Relaxed structures: Pnma YFeO3(001) on Pnma LaGaO3(100)

1 cell of YFeO3(001) on 1 of LaGaO3(100), with [100] along [001]; the film is strained by +2.7% and −1.4% in the plane and −0.5% along its normal. The learned potential PET-MAD placed the film on the substrate, for up to three pairs of terminations. DFT then relaxed up to 6 Å on each side of the interface, with the rest of the substrate held and the rest of the film rigid, and the same atoms of each slab alone.

The interface (18 Fe, 14 Ga, 14 La, 96 O and 18 Y atoms), relaxed in r2SCAN+rVV10:
160
Lattice="5.5103 0 0 0 7.7711 0 0 0 56" pbc="T T F"
O 1.032 3.967 7.102
O 1.028 7.688 7.102
La 0.16 1.944 7.949
O 3.164 5.83 7.954
O 2.596 1.939 8.13
Ga 2.615 3.963 8.144
Ga 2.613 7.696 8.143
La 0.061 5.83 8.165
O 4.293 0.219 9.204
O 4.291 3.667 9.2
O 1.589 4.148 9.737
O 1.587 7.505 9.736
La 2.841 1.942 10.658
O 0.347 1.943 10.8
Ga 5.508 3.898 10.818
O 5.153 5.828 10.808
Ga 5.508 7.759 10.818
La 2.749 5.828 11.012
O 4.005 0.286 12.062
O 4.006 3.598 12.062
O 1.233 4.173 12.364
O 1.233 7.484 12.364
La 5.482 1.943 13.468
O 3.137 5.828 13.54
Ga 2.755 0 13.59
O 2.374 1.943 13.64
Ga 2.755 3.886 13.59
La 0.028 5.828 13.712
O 4.277 0.287 14.816
O 4.277 3.599 14.816
O 1.522 4.173 15.109
O 1.522 7.484 15.109
La 2.784 1.943 16.213
Ga 0 0 16.335
Ga 0 3.886 16.335
O 5.129 5.828 16.286
O 0.382 1.943 16.385
La 2.727 5.828 16.457
O 3.988 0.287 17.561
O 3.988 3.599 17.561
O 1.233 4.173 17.855
O 1.233 7.484 17.855
La 5.482 1.943 18.959
O 3.137 5.828 19.031
Ga 2.755 0 19.081
O 2.374 1.943 19.13
Ga 2.755 3.886 19.081
La 0.028 5.828 19.203
O 4.262 0.139 20.312
O 4.262 3.746 20.312
O 1.524 4.196 20.595
O 1.525 7.46 20.595
O 0.302 1.942 21.536
La 2.72 1.942 21.714
Ga 0.027 0.052 21.821
Ga 0.027 3.831 21.821
La 2.858 5.828 21.813
O 5.334 5.827 21.994
O 4.007 0.339 23.034
O 4.008 3.543 23.034
O 1.263 0.173 23.37
O 1.263 3.709 23.37
O 2.789 5.826 24.173
La 5.419 1.941 24.482
La 0.241 5.826 24.532
Ga 2.816 0.006 24.587
Ga 2.815 3.875 24.587
O 2.812 1.94 25.052
O 4.39 4.237 25.692
O 4.39 7.415 25.692
O 1.677 4.257 26.168
O 1.678 7.395 26.168
O 0.207 1.94 26.791
Y 3.08 5.826 27.079
Y 2.42 1.94 27.31
Fe 0.007 3.89 27.287
Fe 0.007 7.761 27.287
O 5.299 5.825 27.793
O 3.851 0.467 28.283
O 3.852 3.412 28.283
O 1.105 0.432 28.859
O 1.105 3.447 28.859
O 2.553 5.825 29.244
Y 5.156 1.94 29.751
Fe 2.773 3.887 29.86
Fe 2.773 7.763 29.859
Y 0.386 5.825 29.97
O 2.981 1.939 30.455
O 4.438 4.34 30.873
O 4.437 7.31 30.872
O 1.681 4.343 31.457
O 1.68 7.306 31.457
O 0.225 1.94 31.918
Y 3.137 5.825 32.377
Fe 0.016 3.882 32.479
Fe 0.015 7.768 32.478
Y 2.404 1.939 32.58
O 5.316 5.825 33.038
O 3.847 0.415 33.481
O 3.848 3.463 33.481
O 1.093 0.416 34.088
O 1.093 3.462 34.088
O 2.561 5.825 34.53
Y 5.159 1.939 34.989
Fe 2.771 3.881 35.091
Fe 2.77 7.768 35.091
Y 0.382 5.824 35.192
O 2.98 1.939 35.651
O 4.449 4.3 36.094
O 4.449 7.349 36.093
O 1.694 4.3 36.7
O 1.692 7.348 36.699
O 0.225 1.94 37.142
Y 3.137 5.825 37.601
Fe 0.016 3.882 37.703
Fe 0.015 7.768 37.702
Y 2.404 1.939 37.804
O 5.316 5.825 38.263
O 3.847 0.415 38.705
O 3.848 3.463 38.706
O 1.093 0.416 39.312
O 1.093 3.462 39.312
O 2.561 5.825 39.754
Y 5.159 1.939 40.213
Fe 2.771 3.881 40.315
Fe 2.77 7.768 40.315
Y 0.382 5.824 40.416
O 2.98 1.939 40.875
O 4.449 4.3 41.318
O 4.449 7.349 41.317
O 1.694 4.3 41.924
O 1.692 7.348 41.924
O 0.225 1.94 42.366
Y 3.137 5.825 42.825
Fe 0.016 3.882 42.927
Fe 0.015 7.768 42.926
Y 2.404 1.939 43.028
O 5.316 5.825 43.487
O 3.847 0.415 43.929
O 3.848 3.463 43.93
O 1.11 0.458 44.505
O 1.111 3.42 44.505
O 2.536 5.825 44.99
Y 5.165 1.939 45.416
Fe 2.738 3.891 45.522
Fe 2.737 7.759 45.522
Y 0.368 5.823 45.694
O 2.982 1.938 46.069
O 4.431 4.245 46.401
O 4.428 7.397 46.403
O 1.627 7.366 47.15
O 1.631 4.28 47.152
O 0.319 1.939 47.838
Fe 5.362 3.905 48.043
Fe 5.362 7.745 48.042
Y 2.636 1.943 48.209
Y 3.115 5.828 48.151
O 5.37 5.823 48.462
O 3.717 0.183 48.959
O 3.717 3.696 48.961

The strained slab of Pnma YFeO3(001) alone (18 Fe, 54 O and 18 Y atoms), relaxed in r2SCAN+rVV10:
90
Lattice="5.5103 0 0 0 7.7711 0 0 0 35.84" pbc="T T F"
O 1.848 4.057 6.654
O 1.847 7.594 6.654
O 0.158 1.94 7.128
Y 2.929 5.826 7.394
Fe 0.171 0.027 7.533
Y 2.426 1.94 7.461
Fe 0.171 3.853 7.534
O 5.212 5.825 7.77
O 3.876 0.427 8.466
O 3.878 3.451 8.468
O 1.068 0.368 9.198
O 1.07 3.508 9.197
O 2.523 5.824 9.502
Y 5.137 1.939 9.934
Fe 2.788 0.004 10.088
Fe 2.789 3.874 10.088
Y 0.363 5.825 10.177
O 2.981 1.938 10.65
O 4.42 4.354 11.094
O 4.419 7.293 11.094
O 1.677 4.346 11.688
O 1.676 7.302 11.688
O 0.22 1.939 12.131
Y 3.132 5.824 12.59
Fe 0.011 3.881 12.692
Fe 0.01 7.767 12.691
Y 2.399 1.938 12.793
O 5.312 5.824 13.252
O 3.843 0.414 13.694
O 3.844 3.462 13.694
O 1.088 0.415 14.301
O 1.089 3.461 14.301
O 2.556 5.824 14.743
Y 5.155 1.938 15.202
Fe 2.766 3.88 15.304
Fe 2.765 7.767 15.304
Y 0.377 5.823 15.405
O 2.975 1.938 15.864
O 4.444 4.299 16.307
O 4.444 7.348 16.306
O 1.689 4.299 16.913
O 1.687 7.347 16.913
O 0.22 1.939 17.355
Y 3.132 5.824 17.814
Fe 0.011 3.881 17.916
Fe 0.01 7.767 17.915
Y 2.399 1.938 18.017
O 5.312 5.824 18.476
O 3.843 0.414 18.918
O 3.844 3.462 18.919
O 1.088 0.415 19.525
O 1.089 3.461 19.525
O 2.556 5.824 19.967
Y 5.155 1.938 20.426
Fe 2.766 3.88 20.528
Fe 2.765 7.767 20.528
Y 0.377 5.823 20.629
O 2.975 1.938 21.088
O 4.444 4.299 21.531
O 4.444 7.348 21.53
O 1.689 4.299 22.137
O 1.687 7.347 22.137
O 0.22 1.939 22.579
Y 3.132 5.824 23.038
Fe 0.011 3.881 23.141
Fe 0.01 7.767 23.139
Y 2.399 1.938 23.241
O 5.312 5.824 23.7
O 3.843 0.414 24.142
O 3.844 3.462 24.143
O 1.106 0.457 24.718
O 1.107 3.419 24.718
O 2.531 5.824 25.203
Y 5.16 1.938 25.629
Fe 2.734 3.89 25.735
Fe 2.732 7.758 25.735
Y 0.363 5.822 25.907
O 2.978 1.937 26.282
O 4.426 4.244 26.614
O 4.424 7.396 26.616
O 1.626 4.279 27.365
O 1.622 7.365 27.363
O 0.314 1.938 28.051
Fe 5.357 3.904 28.256
Fe 5.357 7.745 28.255
Y 2.631 1.942 28.422
Y 3.111 5.827 28.364
O 5.366 5.822 28.675
O 3.712 0.182 29.172
O 3.712 3.695 29.174

The interface (18 Fe, 14 Ga, 14 La, 96 O and 18 Y atoms), relaxed in r2SCAN+rVV10:
160
Lattice="5.5103 0 0 0 7.7711 0 0 0 56" pbc="T T F"
O 1.026 3.901 7.125
O 4.745 7.749 7.079
O 2.537 1.768 8.033
La 0.128 1.846 8.108
Ga 2.582 3.889 8.145
O 2.949 5.832 8.072
Ga 3.117 7.728 8.061
La 0.034 5.755 8.162
O 4.255 3.638 9.09
O 1.3 7.517 9.461
O 4.018 0.18 9.683
O 1.591 4.049 9.773
La 2.779 1.924 10.767
O 5.134 5.769 10.805
O 0.307 1.94 10.858
Ga 0.008 3.883 10.887
La 2.716 5.895 10.92
Ga 5.49 7.729 10.877
O 3.98 3.593 12.059
O 4.046 0.281 12.208
O 1.233 4.173 12.387
O 1.233 7.484 12.387
La 5.482 1.943 13.491
Ga 2.755 0 13.613
Ga 2.755 3.886 13.613
O 3.137 5.828 13.563
O 2.374 1.943 13.663
La 0.028 5.828 13.735
O 4.277 0.287 14.839
O 4.277 3.599 14.839
O 1.522 4.173 15.133
O 1.522 7.484 15.133
La 2.784 1.943 16.237
O 5.129 5.828 16.309
Ga 0 0 16.359
O 0.382 1.943 16.408
Ga 0 3.886 16.359
La 2.727 5.828 16.48
O 3.988 0.287 17.585
O 3.988 3.599 17.585
O 1.233 4.173 17.878
O 1.233 7.484 17.878
La 5.482 1.943 18.982
Ga 2.755 0 19.104
Ga 2.755 3.886 19.104
O 3.137 5.828 19.054
O 2.374 1.943 19.154
La 0.028 5.828 19.226
O 4.262 0.14 20.336
O 4.263 3.746 20.335
O 1.526 4.197 20.618
O 1.526 7.46 20.617
O 0.303 1.943 21.56
La 2.722 1.943 21.738
Ga 0.029 0.053 21.844
Ga 0.029 3.833 21.844
La 2.86 5.829 21.836
O 5.335 5.829 22.017
O 4.011 0.342 23.057
O 4.011 3.545 23.056
O 1.266 0.175 23.393
O 1.266 3.711 23.393
O 2.793 5.829 24.196
La 5.422 1.943 24.505
Ga 2.819 0.009 24.61
Ga 2.819 3.877 24.61
La 0.245 5.829 24.555
O 2.816 1.943 25.076
O 4.395 4.24 25.715
O 4.395 7.418 25.716
O 1.682 4.26 26.192
O 1.682 7.399 26.191
O 0.212 1.944 26.814
Y 3.085 5.829 27.102
Y 2.425 1.944 27.333
Fe 0.012 3.894 27.31
Fe 0.012 7.765 27.31
O 5.303 5.829 27.816
O 3.857 0.472 28.307
O 3.857 3.417 28.307
O 1.111 0.437 28.883
O 1.111 3.451 28.883
O 2.559 5.83 29.267
Y 5.161 1.944 29.774
Fe 2.779 3.892 29.883
Fe 2.779 7.768 29.882
Y 0.392 5.83 29.993
O 2.987 1.944 30.478
O 4.443 4.345 30.896
O 4.443 7.315 30.895
O 1.687 4.348 31.48
O 1.686 7.311 31.48
O 0.231 1.945 31.941
Y 3.142 5.83 32.4
Fe 0.021 0.002 32.501
Fe 0.022 3.887 32.502
Y 2.41 1.944 32.603
O 5.322 5.83 33.062
O 3.853 0.42 33.504
O 3.854 3.468 33.505
O 1.099 0.421 34.111
O 1.099 3.467 34.111
O 2.567 5.83 34.553
Y 5.165 1.944 35.012
Fe 2.776 0.002 35.114
Fe 2.777 3.886 35.114
Y 0.388 5.83 35.215
O 2.986 1.944 35.674
O 4.454 4.305 36.117
O 4.454 7.354 36.116
O 1.699 4.305 36.723
O 1.698 7.353 36.723
O 0.231 1.945 37.165
Y 3.142 5.83 37.624
Fe 0.021 0.002 37.725
Fe 0.022 3.887 37.727
Y 2.41 1.944 37.827
O 5.322 5.83 38.286
O 3.853 0.42 38.728
O 3.854 3.468 38.729
O 1.099 0.421 39.335
O 1.099 3.467 39.335
O 2.567 5.83 39.778
Y 5.165 1.944 40.236
Fe 2.776 0.002 40.338
Fe 2.777 3.886 40.338
Y 0.388 5.83 40.439
O 2.986 1.944 40.898
O 4.454 4.305 41.341
O 4.454 7.354 41.34
O 1.699 4.305 41.947
O 1.698 7.353 41.947
O 0.231 1.945 42.389
Y 3.142 5.83 42.848
Fe 0.021 0.002 42.949
Fe 0.022 3.887 42.951
Y 2.41 1.944 43.051
O 5.322 5.83 43.51
O 3.853 0.42 43.952
O 3.854 3.468 43.953
O 1.116 0.463 44.528
O 1.117 3.425 44.528
O 2.542 5.83 45.013
Y 5.171 1.944 45.439
Fe 2.744 3.897 45.545
Fe 2.743 7.764 45.545
Y 0.374 5.828 45.717
O 2.988 1.943 46.093
O 4.437 4.25 46.424
O 4.434 7.402 46.426
O 1.637 4.285 47.175
O 1.633 7.372 47.173
O 0.325 1.944 47.861
Fe 5.368 3.91 48.067
Fe 5.368 7.751 48.065
Y 2.642 1.948 48.233
Y 3.121 5.833 48.174
O 5.376 5.828 48.485
O 3.723 0.188 48.982
O 3.723 3.701 48.984
